Relaxed structures from a DFT study of AlMe3 adsorbed on bare RuO2(110)

They can include metastable forms and reference structures, such as a clean host or a free molecule. Learned potentials proposed many of the starting structures, and made any amorphous part.

A slab (1 Al, 3 C, 9 H, 72 O and 36 Ru atoms, net moment 10.1 μB), relaxed in r2SCAN+rVV10 with the first 36 atoms held:
121
Lattice="11.253 0 0 -4.1649 10.4539 0 0 0 30" pbc="T T F"
O 0 0 5
O 8.683 1.742 5
O 6.114 3.484 5
O 3.544 5.227 5
O 0.975 6.969 5
O -1.594 8.711 5
O 2.367 0.725 6.229
Ru 4.341 0.871 6.229
Ru 9.967 0.871 6.229
O 6.316 1.017 6.229
O -0.202 2.467 6.229
Ru 1.772 2.613 6.229
Ru 7.398 2.613 6.229
O 3.747 2.759 6.229
O 8.481 4.21 6.229
Ru -0.797 4.356 6.229
Ru 4.829 4.356 6.229
O 1.177 4.501 6.229
O 5.911 5.952 6.229
Ru 2.26 6.098 6.229
Ru 7.886 6.098 6.229
O -1.392 6.244 6.229
O 3.342 7.694 6.229
Ru -0.31 7.84 6.229
Ru 5.316 7.84 6.229
O 7.29 7.986 6.229
O 0.773 9.436 6.229
Ru -2.879 9.582 6.229
Ru 2.747 9.582 6.229
O 4.721 9.728 6.229
O 0 0 7.457
O 8.683 1.742 7.457
O 6.114 3.484 7.457
O 3.544 5.227 7.457
O 0.975 6.969 7.457
O -1.594 8.711 7.457
O 4.345 0.876 8.098
O 1.769 2.623 8.103
O -0.802 4.364 8.113
O 7.895 6.097 8.113
O 5.327 7.841 8.103
O 2.75 9.588 8.098
Ru 5.631 0.006 9.325
Ru 3.056 1.747 9.315
Ru 0.47 3.499 9.342
Ru 6.621 6.958 9.342
Ru 4.036 8.713 9.315
Ru 0.003 0.003 9.409
O 1.977 0.15 9.369
O 6.713 1.602 9.387
Ru 8.69 1.746 9.409
O -0.594 1.893 9.372
O 4.139 3.342 9.374
Ru 6.115 3.491 9.409
O 8.092 3.635 9.382
O 1.568 5.087 9.386
Ru -2.079 5.23 9.364
Ru 3.546 5.231 9.41
O 5.523 5.375 9.372
O -0.997 6.827 9.391
Ru 0.978 6.975 9.415
O 2.952 7.119 9.37
O 7.69 8.566 9.385
Ru -1.59 8.717 9.415
O 0.384 8.864 9.373
O 5.118 10.309 9.373
O 5.321 7.84 10.55
O 4.342 0.874 10.56
O 1.771 2.618 10.55
O -0.801 4.356 10.616
O 7.888 6.094 10.615
O 2.75 9.584 10.56
O 0.011 0.026 11.334
O 8.706 1.75 11.331
O 6.114 3.509 11.332
O 3.564 5.246 11.335
O 0.993 6.991 11.339
O -1.581 8.737 11.339
Ru 4.34 0.882 12.413
Ru 1.802 2.629 12.397
Ru 5.319 7.875 12.396
Ru 2.757 9.585 12.413
O 6.297 0.99 12.549
O 1.21 4.5 12.549
O 7.277 8.017 12.544
O 2.389 0.763 12.624
O -0.14 2.497 12.623
Ru 7.361 2.558 12.577
O 3.758 2.761 12.619
Ru -0.746 4.386 12.556
O 5.915 6.021 12.62
Ru 2.281 6.115 12.65
Ru 7.894 6.159 12.552
O -1.384 6.256 12.597
O 3.368 7.729 12.624
Ru -0.302 7.853 12.647
O 0.794 9.469 12.614
Ru -2.872 9.609 12.648
O 4.719 9.74 12.618
Ru 10.002 0.895 12.667
Ru 4.84 4.396 12.667
O 8.485 4.217 12.783
O 0.011 0.014 13.79
O 8.7 1.757 13.754
O 6.125 3.509 13.755
O 3.554 5.244 13.79
O 0.996 6.978 13.763
O -1.595 8.734 13.763
Al 8.55 4.328 14.62
H 0.366 4.806 14.638
H 7.895 7.352 14.63
C -0.606 4.353 14.833
C 7.807 6.284 14.831
H -0.444 3.353 15.243
H 6.809 6.083 15.227
H -0.944 5.011 15.651
H 8.528 6.202 15.662
C 7.939 3.426 16.228
H 8.255 2.382 16.255
H 6.852 3.45 16.311
H 8.354 3.922 17.113

A slab (1 Al, 3 C, 9 H, 72 O and 36 Ru atoms, net moment 9.3 μB), relaxed in r2SCAN+rVV10 with the first 36 atoms held:
121
Lattice="11.253 0 0 -4.1649 10.4539 0 0 0 30" pbc="T T F"
O 0 0 5
O 8.683 1.742 5
O 6.114 3.484 5
O 3.544 5.227 5
O 0.975 6.969 5
O -1.594 8.711 5
O 2.367 0.725 6.229
Ru 4.341 0.871 6.229
Ru 9.967 0.871 6.229
O 6.316 1.017 6.229
O -0.202 2.467 6.229
Ru 1.772 2.613 6.229
Ru 7.398 2.613 6.229
O 3.747 2.759 6.229
O 8.481 4.21 6.229
Ru -0.797 4.356 6.229
Ru 4.829 4.356 6.229
O 1.177 4.501 6.229
O 5.911 5.952 6.229
Ru 2.26 6.098 6.229
Ru 7.886 6.098 6.229
O -1.392 6.244 6.229
O 3.342 7.694 6.229
Ru -0.31 7.84 6.229
Ru 5.316 7.84 6.229
O 7.29 7.986 6.229
O 0.773 9.436 6.229
Ru -2.879 9.582 6.229
Ru 2.747 9.582 6.229
O 4.721 9.728 6.229
O 0 0 7.457
O 8.683 1.742 7.457
O 6.114 3.484 7.457
O 3.544 5.227 7.457
O 0.975 6.969 7.457
O -1.594 8.711 7.457
O 4.341 0.869 8.1
O 1.775 2.616 8.102
O -0.794 4.36 8.097
O 7.888 6.101 8.101
O 5.315 7.839 8.1
O 2.745 9.579 8.101
Ru 3.055 1.744 9.32
Ru 0.469 3.502 9.333
Ru -2.059 5.216 9.333
Ru 6.603 6.968 9.32
Ru 4.031 8.709 9.326
Ru 1.46 10.452 9.326
Ru 11.249 0.005 9.412
O 1.972 0.148 9.38
O 6.71 1.593 9.374
Ru 8.684 1.742 9.415
O -0.598 1.894 9.369
O 4.144 3.337 9.383
Ru 6.12 3.482 9.413
O 8.095 3.63 9.369
O 1.57 5.083 9.385
Ru 3.546 5.225 9.417
O 5.522 5.37 9.38
O -0.997 6.824 9.385
Ru 0.976 6.971 9.43
O 2.952 7.114 9.386
O 7.681 8.569 9.383
Ru -1.597 8.712 9.417
O 0.378 8.859 9.386
O 5.11 10.307 9.374
O 4.339 0.87 10.567
O 1.764 2.621 10.552
O -0.798 4.354 10.577
O 7.896 6.093 10.552
O 5.316 7.837 10.567
O 2.746 9.581 10.565
O 11.234 0.02 11.338
O 8.685 1.745 11.343
O 6.14 3.474 11.338
O 3.56 5.217 11.352
O 0.978 6.973 11.353
O -1.61 8.722 11.352
Ru 4.338 0.868 12.419
Ru 1.77 2.62 12.398
Ru 7.894 6.098 12.398
Ru 5.316 7.835 12.419
Ru 2.746 9.581 12.415
O 2.368 0.756 12.608
O 6.302 0.989 12.622
O 3.736 2.736 12.607
Ru -0.792 4.363 12.62
O 1.186 4.497 12.611
O 5.94 5.964 12.607
Ru 2.282 6.082 12.613
O -1.4 6.251 12.61
O 3.344 7.705 12.608
Ru -0.333 7.855 12.613
O 7.273 7.968 12.607
O 0.781 9.442 12.608
O 4.701 9.705 12.621
Ru 9.964 0.876 12.675
O -0.183 2.486 12.653
Ru 7.405 2.611 12.675
O 8.491 4.234 12.652
Ru 4.857 4.338 12.669
Ru -2.906 9.602 12.669
O 3.603 5.211 13.748
O -1.632 8.759 13.748
O 8.675 1.73 13.804
O 6.124 3.456 13.803
O 7.058 10.452 13.803
O 0.964 6.953 13.911
C -0.79 4.372 14.708
H -1.369 3.518 15.065
H 0.235 4.255 15.084
H -1.278 5.281 15.081
Al 0.699 6.548 15.6
H 2.576 4.8 15.919
H -1.591 7.703 15.915
C 2.131 5.604 16.508
C -0.708 7.51 16.527
H 2.949 6.293 16.746
H -0.345 8.489 16.859
H -1.017 6.968 17.425
H 1.779 5.188 17.456

A slab (1 Al, 3 C, 9 H, 72 O and 36 Ru atoms, net moment 9.1 μB), relaxed in r2SCAN+rVV10 with the first 36 atoms held:
121
Lattice="11.253 0 0 -4.1649 10.4539 0 0 0 30" pbc="T T F"
O 0 0 5
O 8.683 1.742 5
O 6.114 3.484 5
O 3.544 5.227 5
O 0.975 6.969 5
O -1.594 8.711 5
O 2.367 0.725 6.229
Ru 4.341 0.871 6.229
Ru 9.967 0.871 6.229
O 6.316 1.017 6.229
O -0.202 2.467 6.229
Ru 1.772 2.613 6.229
Ru 7.398 2.613 6.229
O 3.747 2.759 6.229
O 8.481 4.21 6.229
Ru -0.797 4.356 6.229
Ru 4.829 4.356 6.229
O 1.177 4.501 6.229
O 5.911 5.952 6.229
Ru 2.26 6.098 6.229
Ru 7.886 6.098 6.229
O -1.392 6.244 6.229
O 3.342 7.694 6.229
Ru -0.31 7.84 6.229
Ru 5.316 7.84 6.229
O 7.29 7.986 6.229
O 0.773 9.436 6.229
Ru -2.879 9.582 6.229
Ru 2.747 9.582 6.229
O 4.721 9.728 6.229
O 0 0 7.457
O 8.683 1.742 7.457
O 6.114 3.484 7.457
O 3.544 5.227 7.457
O 0.975 6.969 7.457
O -1.594 8.711 7.457
O 4.346 0.873 8.106
O 1.778 2.616 8.106
O -0.796 4.356 8.107
O 7.887 6.098 8.107
O 5.315 7.847 8.104
O 2.748 9.587 8.106
Ru 5.63 0.004 9.337
Ru 3.061 1.743 9.335
Ru 0.488 3.486 9.333
Ru -2.075 5.23 9.338
Ru 6.6 6.972 9.327
Ru 4.031 8.714 9.338
Ru 0.005 0 9.424
O 1.975 0.151 9.371
O 6.711 1.599 9.385
Ru 8.685 1.746 9.417
O -0.592 1.888 9.39
O 4.142 3.341 9.396
Ru 6.117 3.488 9.416
O 8.092 3.635 9.377
O 1.574 5.081 9.374
Ru 3.543 5.231 9.424
O 5.517 5.376 9.388
O -0.996 6.828 9.378
Ru 0.984 6.972 9.392
O 2.954 7.117 9.374
O 7.682 8.569 9.37
Ru -1.595 8.721 9.39
O 0.382 8.862 9.374
O 5.115 10.31 9.399
O 4.335 0.854 10.588
O 1.776 2.62 10.569
O -0.782 4.354 10.579
O 7.878 6.109 10.563
O 5.321 7.844 10.574
O 2.733 9.569 10.588
O 8.683 1.752 11.342
O 6.119 3.489 11.342
O 1.009 6.977 11.304
O -1.602 8.746 11.3
O 3.54 5.25 11.38
O -4.137 10.453 11.379
Ru 4.358 0.916 12.442
Ru 1.78 2.638 12.425
Ru 7.881 6.103 12.425
Ru -0.368 7.759 12.445
Ru 5.338 7.857 12.43
Ru 2.781 9.611 12.443
O 8.485 4.237 12.54
Ru -0.797 4.351 12.454
O -1.416 6.216 12.459
O 2.389 0.767 12.628
O 6.319 1.018 12.633
O -0.171 2.49 12.602
O 3.752 2.761 12.599
O 1.176 4.522 12.627
O 5.932 5.987 12.628
Ru 2.28 6.122 12.65
O 3.373 7.728 12.626
O 7.315 7.993 12.627
O 4.72 9.734 12.598
Ru 9.977 0.897 12.663
Ru 7.409 2.634 12.665
Ru 4.852 4.371 12.674
Ru -2.86 9.609 12.656
O 0.784 9.458 12.893
O -0.005 0.029 13.765
O 8.689 1.79 13.797
O 6.146 3.496 13.805
O 3.579 5.229 13.771
O 0.909 7.122 13.917
O -1.435 8.704 13.919
H -1.31 3.857 14.431
H 8.573 6.229 14.599
Al 0.268 8.7 14.568
H -0.386 5.395 14.842
C -1.192 4.715 15.13
H 7.886 4.74 15.325
C 8.733 5.426 15.344
H -0.863 4.199 16.035
C 0.86 9.576 16.18
H 1.947 9.703 16.189
H 4.581 0.116 16.282
H 8.725 5.96 16.297
H 0.597 9.012 17.078

A slab (72 O and 36 Ru atoms, net moment 10.2 μB), relaxed in r2SCAN+rVV10 with the first 36 atoms held:
108
Lattice="11.253 0 0 -4.1649 10.4539 0 0 0 26" pbc="T T F"
O 0 0 5
O 8.683 1.742 5
O 6.114 3.484 5
O 3.544 5.227 5
O 0.975 6.969 5
O -1.594 8.711 5
O 2.367 0.725 6.229
Ru 4.341 0.871 6.229
Ru 9.967 0.871 6.229
O 6.316 1.017 6.229
O -0.202 2.467 6.229
Ru 1.772 2.613 6.229
Ru 7.398 2.613 6.229
O 3.747 2.759 6.229
O 8.481 4.21 6.229
Ru -0.797 4.356 6.229
Ru 4.829 4.356 6.229
O 1.177 4.501 6.229
O 5.911 5.952 6.229
Ru 2.26 6.098 6.229
Ru 7.886 6.098 6.229
O -1.392 6.244 6.229
O 3.342 7.694 6.229
Ru -0.31 7.84 6.229
Ru 5.316 7.84 6.229
O 7.29 7.986 6.229
O 0.773 9.436 6.229
Ru -2.879 9.582 6.229
Ru 2.747 9.582 6.229
O 4.721 9.728 6.229
O 0 0 7.457
O 8.683 1.742 7.457
O 6.114 3.484 7.457
O 3.544 5.227 7.457
O 0.975 6.969 7.457
O -1.594 8.711 7.457
O 4.342 0.872 8.101
O 1.773 2.615 8.102
O -0.796 4.357 8.101
O 7.887 6.1 8.101
O 5.317 7.842 8.102
O 2.748 9.584 8.101
Ru 5.627 0.001 9.326
Ru 3.058 1.743 9.326
Ru 0.488 3.485 9.326
Ru -2.081 5.228 9.326
Ru 6.602 6.97 9.326
Ru 4.032 8.712 9.326
Ru 0.001 0.001 9.417
O 1.975 0.146 9.378
O 6.71 1.597 9.381
Ru 8.684 1.743 9.417
O -0.594 1.889 9.378
O 4.14 3.339 9.38
Ru 6.114 3.485 9.417
O 8.089 3.631 9.38
O 1.57 5.082 9.381
Ru 3.545 5.228 9.417
O 5.519 5.374 9.378
O -0.999 6.824 9.381
Ru 0.976 6.97 9.417
O 2.95 7.116 9.379
O 7.684 8.566 9.38
Ru -1.594 8.712 9.417
O 0.38 8.858 9.379
O 5.114 10.309 9.38
O 4.342 0.871 10.567
O 1.772 2.613 10.567
O -0.798 4.356 10.566
O 7.886 6.098 10.566
O 5.316 7.84 10.567
O 2.746 9.583 10.567
O 0.002 0.001 11.342
O 8.686 1.743 11.343
O 6.114 3.487 11.343
O 3.545 5.228 11.342
O 0.976 6.971 11.343
O -1.594 8.713 11.342
Ru 4.343 0.872 12.418
Ru 1.773 2.613 12.418
Ru -0.797 4.357 12.418
Ru 7.887 6.099 12.418
Ru 5.316 7.841 12.418
Ru 2.747 9.584 12.418
O 2.381 0.745 12.615
O 6.305 0.999 12.612
O -0.189 2.487 12.614
O 3.734 2.741 12.614
O 8.495 4.229 12.612
O 1.165 4.483 12.612
O 5.925 5.972 12.614
O -1.405 6.226 12.611
O 3.355 7.714 12.615
O 7.278 7.968 12.612
O 0.786 9.456 12.615
O 4.709 9.71 12.614
Ru 9.97 0.872 12.663
Ru 7.4 2.615 12.661
Ru 4.829 4.357 12.663
Ru 2.26 6.098 12.663
Ru -0.31 7.84 12.661
Ru -2.88 9.583 12.663
O 0 -0.001 13.778
O 8.684 1.742 13.775
O 6.114 3.485 13.775
O 3.544 5.227 13.778
O 0.975 6.968 13.775
O -1.596 8.711 13.775

A slab (1 Al, 3 C, 9 H, 72 O and 36 Ru atoms, net moment 4.4 μB), relaxed in rev-vdW-DF2 with the first 36 atoms held:
121
Lattice="11.316 0 0 -4.1882 10.5124 0 0 0 30.168" pbc="T T F"
O 0 0 5.028
O 8.732 1.752 5.028
O 6.148 3.503 5.028
O 3.564 5.256 5.028
O 0.981 7.008 5.028
O -1.603 8.76 5.028
O 2.38 0.729 6.264
Ru 4.365 0.876 6.264
Ru 10.023 0.876 6.264
O 6.351 1.023 6.264
O -0.203 2.481 6.264
Ru 1.782 2.628 6.264
Ru 7.439 2.628 6.264
O 3.768 2.775 6.264
O 8.528 4.234 6.264
Ru -0.802 4.38 6.264
Ru 4.856 4.38 6.264
O 1.184 4.526 6.264
O 5.944 5.985 6.264
Ru 2.273 6.132 6.264
Ru 7.93 6.132 6.264
O -1.4 6.279 6.264
O 3.361 7.737 6.264
Ru -0.312 7.884 6.264
Ru 5.346 7.884 6.264
O 7.331 8.031 6.264
O 0.777 9.489 6.264
Ru -2.895 9.636 6.264
Ru 2.762 9.636 6.264
O 4.747 9.783 6.264
O 0 0 7.499
O 8.732 1.752 7.499
O 6.148 3.503 7.499
O 3.564 5.256 7.499
O 0.981 7.008 7.499
O -1.603 8.76 7.499
O 4.37 0.886 8.156
O 1.78 2.641 8.162
O -0.801 4.393 8.166
O 7.939 6.135 8.169
O 5.36 7.884 8.163
O 2.767 9.643 8.155
Ru 0.005 0.007 9.445
Ru 5.664 0.01 9.372
O 1.986 0.147 9.418
O 6.757 1.623 9.437
Ru 3.072 1.763 9.366
O -0.603 1.901 9.418
O 4.171 3.372 9.433
Ru 0.466 3.527 9.393
Ru 6.155 3.515 9.446
O 8.137 3.653 9.415
O 1.583 5.128 9.44
Ru -2.081 5.257 9.406
O 5.552 5.4 9.424
O -0.996 6.875 9.438
Ru 6.665 6.995 9.393
O 2.967 7.154 9.422
O 7.742 8.624 9.441
Ru 4.061 8.764 9.364
O 0.382 8.91 9.419
O 5.153 10.378 9.427
Ru 8.738 1.761 9.451
Ru 3.568 5.263 9.454
Ru 0.984 7.019 9.45
Ru -1.596 8.768 9.457
O 4.367 0.882 10.593
O 1.778 2.642 10.595
O -0.822 4.37 10.63
O 5.352 7.884 10.58
O 2.767 9.648 10.597
O 7.952 6.117 10.662
O 0.022 0.047 11.373
O 8.768 1.775 11.388
O 6.183 3.547 11.379
O 3.573 5.288 11.393
O 0.988 7.038 11.382
O -1.58 8.777 11.39
Ru 5.36 7.927 12.447
Ru 4.366 0.901 12.468
Ru 1.821 2.666 12.471
O 7.321 8.077 12.548
Ru 2.774 9.66 12.482
O 2.404 0.785 12.642
O 6.329 1.013 12.557
Ru 7.421 2.582 12.63
O 3.803 2.79 12.622
O 1.206 4.542 12.579
O 5.962 6.057 12.613
Ru 7.943 6.211 12.632
O 3.395 7.799 12.638
O 0.809 9.542 12.637
O 4.746 9.794 12.605
Ru 10.074 0.904 12.693
O -0.139 2.542 12.689
Ru -0.732 4.424 12.72
Ru 4.887 4.427 12.666
Ru 2.284 6.167 12.68
O -1.384 6.268 12.707
Ru -0.298 7.898 12.698
Ru -2.891 9.678 12.675
O 8.558 4.258 13.008
O 8.717 1.704 13.733
O 3.593 5.302 13.743
O 0.008 0.014 13.826
O 1.017 7.054 13.804
O -1.596 8.796 13.764
O 6.218 3.627 13.962
Al 7.678 4.393 14.69
H 8.102 7.469 14.654
C -0.456 4.4 14.797
C 7.744 6.464 14.918
H 0.625 4.36 14.997
H -0.931 3.502 15.216
H -0.853 5.312 15.265
H 6.716 6.586 15.309
H 8.421 6.214 15.758
H 8.266 2.498 16.3
C 8.016 3.562 16.421
H 7.085 3.614 17.012
H 8.814 4.038 17.006

A slab (1 Al, 3 C, 9 H, 72 O and 36 Ru atoms, net moment 7.8 μB), relaxed in vdW-DF2 with the first 36 atoms held:
121
Lattice="11.6063 0 0 -4.2956 10.7821 0 0 0 30.942" pbc="T T F"
O 0 0 5.157
O 8.956 1.797 5.157
O 6.306 3.593 5.157
O 3.655 5.391 5.157
O 1.006 7.188 5.157
O -1.644 8.985 5.157
O 2.441 0.748 6.425
Ru 4.477 0.898 6.425
Ru 10.28 0.898 6.425
O 6.514 1.049 6.425
O -0.208 2.545 6.425
Ru 1.828 2.695 6.425
Ru 7.63 2.695 6.425
O 3.865 2.846 6.425
O 8.747 4.342 6.425
Ru -0.822 4.493 6.425
Ru 4.981 4.493 6.425
O 1.214 4.642 6.425
O 6.097 6.139 6.425
Ru 2.331 6.29 6.425
Ru 8.134 6.29 6.425
O -1.436 6.44 6.425
O 3.447 7.936 6.425
Ru -0.32 8.086 6.425
Ru 5.483 8.086 6.425
O 7.519 8.237 6.425
O 0.797 9.732 6.425
Ru -2.969 9.883 6.425
Ru 2.833 9.883 6.425
O 4.869 10.034 6.425
O 0 0 7.691
O 8.956 1.797 7.691
O 6.306 3.593 7.691
O 3.655 5.391 7.691
O 1.006 7.188 7.691
O -1.644 8.985 7.691
O 4.483 0.906 8.365
O 1.826 2.706 8.37
O -0.825 4.503 8.383
O 8.144 6.291 8.383
O 5.494 8.088 8.37
O 2.839 9.891 8.365
Ru 5.809 0.007 9.617
Ru 3.153 1.804 9.608
Ru 0.485 3.609 9.636
Ru 6.829 7.177 9.636
Ru 4.165 8.987 9.608
Ru 0.004 0.006 9.693
O 2.038 0.153 9.658
O 6.929 1.66 9.68
Ru 8.963 1.805 9.694
O -0.616 1.951 9.663
O 4.274 3.454 9.672
Ru 6.311 3.603 9.694
O 8.345 3.747 9.667
O 1.621 5.253 9.682
Ru -2.144 5.395 9.659
Ru 3.66 5.397 9.694
O 5.697 5.54 9.663
O -1.024 7.047 9.688
Ru 1.01 7.195 9.696
O 3.044 7.34 9.658
O 7.936 8.841 9.682
Ru -1.639 8.992 9.696
O 0.393 9.138 9.662
O 5.283 10.64 9.672
O 4.48 0.903 10.876
O 1.822 2.7 10.871
O -0.833 4.487 10.937
O 8.133 6.277 10.937
O 5.49 8.082 10.872
O 2.837 9.887 10.876
O 0.02 0.039 11.669
O 8.976 1.828 11.672
O 6.327 3.623 11.672
O 3.686 5.423 11.669
O 1.028 7.216 11.673
O -1.626 9.016 11.673
Ru 4.48 0.915 12.797
Ru 1.857 2.723 12.783
Ru 5.499 8.124 12.783
Ru 2.848 9.891 12.797
O 6.493 1.017 12.9
Ru -0.756 4.54 12.939
O 1.252 4.648 12.906
Ru 8.154 6.368 12.937
O 7.511 8.274 12.906
O 2.471 0.801 12.979
Ru 10.313 0.927 13.035
O -0.145 2.597 13.013
Ru 7.591 2.636 12.979
O 3.866 2.848 12.951
Ru 4.996 4.532 13.035
O 6.123 6.216 13.012
Ru 2.361 6.315 13.019
O -1.422 6.46 12.95
O 3.486 7.982 12.979
Ru -0.303 8.111 13.011
O 0.827 9.777 12.962
Ru -2.957 9.921 13.019
O 4.871 10.036 12.951
O 8.761 4.361 13.269
O 8.95 1.765 14.131
O 6.281 3.576 14.132
O 1.036 7.212 14.134
O -1.632 9.023 14.134
O 0.011 0.019 14.167
O 3.67 5.408 14.167
Al 8.931 4.614 15.101
H 0.392 5.017 15.077
H 8.194 7.61 15.077
C -0.566 4.583 15.349
C 8.13 6.561 15.352
H -0.398 3.58 15.746
H 7.131 6.359 15.745
H -0.855 5.244 16.184
H 8.845 6.529 16.191
H 8.61 2.567 16.624
H 7.154 3.567 16.639
C 8.246 3.595 16.631
H 8.578 4.065 17.564

A slab (1 Al, 3 C, 9 H, 72 O and 36 Ru atoms, net moment 5.2 μB), relaxed in rev-vdW-DF2 with the first 36 atoms held:
121
Lattice="11.316 0 0 -4.1882 10.5124 0 0 0 30.168" pbc="T T F"
O 0 0 5.028
O 8.732 1.752 5.028
O 6.148 3.503 5.028
O 3.564 5.256 5.028
O 0.981 7.008 5.028
O -1.603 8.76 5.028
O 2.38 0.729 6.264
Ru 4.365 0.876 6.264
Ru 10.023 0.876 6.264
O 6.351 1.023 6.264
O -0.203 2.481 6.264
Ru 1.782 2.628 6.264
Ru 7.439 2.628 6.264
O 3.768 2.775 6.264
O 8.528 4.234 6.264
Ru -0.802 4.38 6.264
Ru 4.856 4.38 6.264
O 1.184 4.526 6.264
O 5.944 5.985 6.264
Ru 2.273 6.132 6.264
Ru 7.93 6.132 6.264
O -1.4 6.279 6.264
O 3.361 7.737 6.264
Ru -0.312 7.884 6.264
Ru 5.346 7.884 6.264
O 7.331 8.031 6.264
O 0.777 9.489 6.264
Ru -2.895 9.636 6.264
Ru 2.762 9.636 6.264
O 4.747 9.783 6.264
O 0 0 7.499
O 8.732 1.752 7.499
O 6.148 3.503 7.499
O 3.564 5.256 7.499
O 0.981 7.008 7.499
O -1.603 8.76 7.499
O 4.371 0.878 8.163
O 1.788 2.629 8.161
O -0.801 4.381 8.162
O 7.931 6.132 8.162
O 5.344 7.89 8.16
O 2.763 9.642 8.163
Ru 5.662 0.005 9.388
O 1.983 0.144 9.42
O 6.754 1.617 9.443
Ru 3.081 1.753 9.383
O -0.597 1.892 9.437
O 4.171 3.37 9.447
Ru 0.493 3.504 9.377
O 8.133 3.649 9.431
O 1.587 5.117 9.419
Ru -2.088 5.261 9.384
O 5.542 5.402 9.436
O -0.997 6.874 9.425
Ru 0.989 7.013 9.432
Ru 6.635 7.012 9.375
O 2.964 7.152 9.421
O 7.73 8.624 9.418
Ru -1.603 8.77 9.431
Ru 4.052 8.766 9.385
O 0.381 8.906 9.421
O 5.151 10.378 9.447
Ru 0.006 0.001 9.463
Ru 8.736 1.757 9.457
Ru 6.151 3.51 9.457
Ru 3.562 5.262 9.464
O 4.357 0.859 10.624
O 1.786 2.633 10.604
O -0.783 4.383 10.611
O 7.925 6.149 10.603
O 5.348 7.889 10.607
O 2.75 9.621 10.624
O 0.035 0.004 11.424
O 8.748 1.76 11.392
O 6.147 3.522 11.392
O 3.557 5.29 11.426
O 1.024 7.012 11.355
O -1.617 8.802 11.353
Ru 4.385 0.928 12.502
Ru 1.793 2.662 12.484
Ru -0.805 4.379 12.51
Ru 7.932 6.133 12.494
O -1.426 6.241 12.493
Ru -0.372 7.797 12.496
Ru 5.374 7.907 12.489
Ru 2.803 9.672 12.502
O 6.355 1.025 12.646
O -0.167 2.509 12.637
O 3.765 2.786 12.596
O 8.535 4.258 12.564
O 4.757 9.785 12.596
O 2.416 0.787 12.661
Ru 10.038 0.901 12.693
Ru 7.451 2.647 12.701
Ru 4.875 4.402 12.697
O 1.172 4.545 12.66
O 5.965 6.029 12.65
Ru 2.281 6.173 12.707
O 3.401 7.791 12.663
O 7.354 8.028 12.656
Ru -2.86 9.659 12.707
O 0.79 9.513 12.945
O 0.027 0.027 13.773
O 8.751 1.79 13.82
O 6.167 3.523 13.823
O 3.581 5.291 13.775
O 0.909 7.158 13.978
O -1.445 8.747 13.975
H -1.329 3.957 14.493
H 8.537 6.279 14.603
Al 0.279 8.766 14.625
H -0.458 5.5 15.016
C -1.277 4.799 15.235
H 7.845 4.779 15.35
C 8.685 5.485 15.38
H -1.008 4.25 16.151
H 4.658 0.13 16.346
H 8.631 6.056 16.319
C 0.846 9.61 16.276
H 1.944 9.651 16.346
H 0.481 9.067 17.16

A slab (1 Al, 3 C, 9 H, 72 O and 36 Ru atoms, net moment 7.2 μB), relaxed in vdW-DF2 with the first 36 atoms held:
121
Lattice="11.6063 0 0 -4.2956 10.7821 0 0 0 30.942" pbc="T T F"
O 0 0 5.157
O 8.956 1.797 5.157
O 6.306 3.593 5.157
O 3.655 5.391 5.157
O 1.006 7.188 5.157
O -1.644 8.985 5.157
O 2.441 0.748 6.425
Ru 4.477 0.898 6.425
Ru 10.28 0.898 6.425
O 6.514 1.049 6.425
O -0.208 2.545 6.425
Ru 1.828 2.695 6.425
Ru 7.63 2.695 6.425
O 3.865 2.846 6.425
O 8.747 4.342 6.425
Ru -0.822 4.493 6.425
Ru 4.981 4.493 6.425
O 1.214 4.642 6.425
O 6.097 6.139 6.425
Ru 2.331 6.29 6.425
Ru 8.134 6.29 6.425
O -1.436 6.44 6.425
O 3.447 7.936 6.425
Ru -0.32 8.086 6.425
Ru 5.483 8.086 6.425
O 7.519 8.237 6.425
O 0.797 9.732 6.425
Ru -2.969 9.883 6.425
Ru 2.833 9.883 6.425
O 4.869 10.034 6.425
O 0 0 7.691
O 8.956 1.797 7.691
O 6.306 3.593 7.691
O 3.655 5.391 7.691
O 1.006 7.188 7.691
O -1.644 8.985 7.691
O 4.482 0.9 8.374
O 1.833 2.696 8.371
O -0.821 4.492 8.371
O 8.133 6.29 8.371
O 5.482 8.091 8.37
O 2.834 9.888 8.374
Ru 5.806 0.004 9.634
Ru 3.158 1.797 9.63
Ru 0.506 3.593 9.622
Ru -2.143 5.394 9.626
Ru 6.806 7.191 9.621
Ru 4.157 8.989 9.632
Ru 0.006 0 9.706
O 2.037 0.149 9.664
O 6.925 1.654 9.685
Ru 8.959 1.8 9.703
O -0.611 1.942 9.68
O 4.276 3.452 9.691
Ru 6.308 3.598 9.703
O 8.343 3.744 9.673
O 1.626 5.244 9.663
Ru 3.654 5.397 9.707
O 5.687 5.542 9.68
O -1.025 7.046 9.666
Ru 1.014 7.191 9.674
O 3.041 7.338 9.665
O 7.926 8.842 9.662
Ru -1.645 8.994 9.673
O 0.392 9.136 9.664
O 5.28 10.64 9.691
O 4.469 0.879 10.912
O 1.832 2.699 10.89
O -0.809 4.492 10.889
O 8.129 6.301 10.885
O 5.486 8.09 10.892
O 2.819 9.867 10.912
O 1.039 7.188 11.646
O -1.657 9.016 11.644
O 0.033 0.004 11.713
O 8.967 1.809 11.684
O 6.312 3.608 11.684
O 3.65 5.423 11.714
Ru 4.499 0.954 12.832
Ru 1.839 2.726 12.813
Ru -0.817 4.487 12.822
Ru 8.128 6.294 12.815
O -1.462 6.399 12.841
Ru -0.388 7.987 12.813
Ru 5.508 8.108 12.816
Ru 2.877 9.922 12.832
O 3.864 2.856 12.944
O 8.762 4.373 12.932
O 4.878 10.037 12.944
O 2.478 0.801 13.005
Ru 10.298 0.923 13.032
O 6.517 1.05 12.991
O -0.174 2.574 12.979
Ru 7.645 2.717 13.049
Ru 4.999 4.516 13.035
O 1.205 4.663 12.995
O 6.117 6.182 12.988
Ru 2.349 6.325 13.043
O 3.482 7.987 13.005
O 7.544 8.235 12.994
Ru -2.942 9.913 13.045
O 0.815 9.762 13.318
O 0.017 0.019 14.145
O 3.669 5.412 14.146
O 8.964 1.83 14.176
O 6.331 3.608 14.181
O 0.911 7.358 14.336
O -1.457 8.958 14.336
H -1.267 4.272 15.039
Al 0.279 8.976 14.995
H 8.724 6.346 15.155
H -0.538 5.713 15.812
H 8.08 4.873 15.93
C -1.336 4.975 15.893
C 8.877 5.616 15.971
C 0.831 9.79 16.677
H 4.759 0.035 16.761
H -1.143 4.344 16.764
H 1.921 9.821 16.765
H 8.768 6.196 16.89
H 0.45 9.236 17.539
